Relaxed surfaces of ScClBr2 (Immm)

Miller indices refer to the conventional cell with roughly a = 3.8 Å, b = 11.9 Å, c = 5.0 Å. A slab's termination, or an adsorbate's site, needn't be the most stable one. Unless it was free, the lattice is the bulk crystal's, which may come from another functional.

A (010) slab (6 Br, 3 Cl and 3 Sc atoms), relaxed in r2SCAN+rVV10:
12
Lattice="3.7991 0 0 0 4.9658 0 0 0 30.4429" pbc="T T F"
Br 0 2.483 7.428
Cl 1.9 0 9.292
Sc 1.9 2.483 9.273
Br 0 2.483 11.114
Br 1.9 0 13.38
Sc 0 0 15.221
Cl 0 2.483 15.221
Br 1.9 0 17.062
Br 0 2.483 19.328
Cl 1.9 0 21.151
Sc 1.9 2.483 21.17
Br 0 2.483 23.015
